Relaxed point defects in Ti5VC5 (C2/m)

Each is one defect in a periodic cell, named by the atoms that it adds and removes. Nearby atoms may have rearranged, and its site needn't be the most stable one. Unless it was free, the lattice is the bulk crystal's, which may come from another functional.

One interstitial Pd atom (C30PdTi30V6), relaxed in r2SCAN with the lattice free:
67
Lattice="-2.8644 -6.4572 -5.8089 2.8644 -6.4572 5.8089 -9.6263 0 -0.0095" pbc="T T T"
Ti -9.71 -6.446 -4.818
C -4.778 -6.448 -4.817
C -6.755 -8.608 -3.852
C -1.931 -6.446 -3.892
C -6.734 -4.306 -3.856
Ti -1.892 -8.594 -3.76
Ti -6.718 -6.45 -3.8
Ti -1.899 -4.294 -3.775
V -8.655 -8.615 -2.925
C -3.843 -8.604 -2.886
C -8.643 -6.463 -2.923
V -3.843 -6.452 -2.905
V -8.642 -4.281 -2.904
C -3.835 -4.306 -2.882
Ti -10.625 -6.513 -2.093
Ti -5.77 -8.62 -2.013
Ti -5.769 -4.302 -2.005
C -5.754 -10.764 -1.927
C -10.564 -8.615 -1.922
C -5.718 -6.456 -1.949
C -10.551 -4.281 -1.925
C -5.733 -2.151 -1.93
Ti -7.584 -10.754 -0.99
C -2.898 -10.759 -0.953
C -7.694 -8.614 -0.97
Ti -2.783 -8.614 -0.982
Ti -7.507 -6.516 -1.035
C -2.919 -6.465 -0.964
C -7.723 -4.289 -0.966
Ti -2.743 -4.319 -0.979
C -2.91 -2.15 -0.956
Ti -7.548 -2.129 -0.995
Ti -4.812 -10.736 0.013
Ti 0.001 -8.619 0.018
Ti -4.812 -6.468 0.013
Pd 0.001 -5.859 0.018
Ti 0.001 -3.601 0.018
Ti -4.812 -2.178 0.013
Ti 0.001 -0.063 0.018
C -6.725 -10.759 0.98
Ti -2.04 -10.754 1.017
Ti -6.841 -8.614 1.009
C -1.93 -8.614 0.996
C -6.705 -6.465 0.99
Ti -6.88 -4.319 1.005
C -1.9 -4.289 0.992
C -6.714 -2.15 0.982
Ti -2.076 -2.129 1.021
Ti -2.117 -6.516 1.061
C 0.941 -8.615 1.948
Ti -3.854 -8.62 2.039
C -3.906 -6.456 1.975
Ti -3.854 -4.302 2.031
C 0.927 -4.281 1.952
Ti 1.001 -6.513 2.12
C -5.781 -8.604 2.912
V -5.781 -6.452 2.931
C -0.981 -6.463 2.949
C -5.789 -4.306 2.908
V -0.982 -4.281 2.931
V -0.969 -8.615 2.952
Ti -7.731 -8.594 3.786
Ti -2.906 -6.45 3.827
Ti -7.725 -4.294 3.801
C 1.933 -6.446 3.928
C -4.846 -6.448 4.843
Ti 0.087 -6.446 4.845
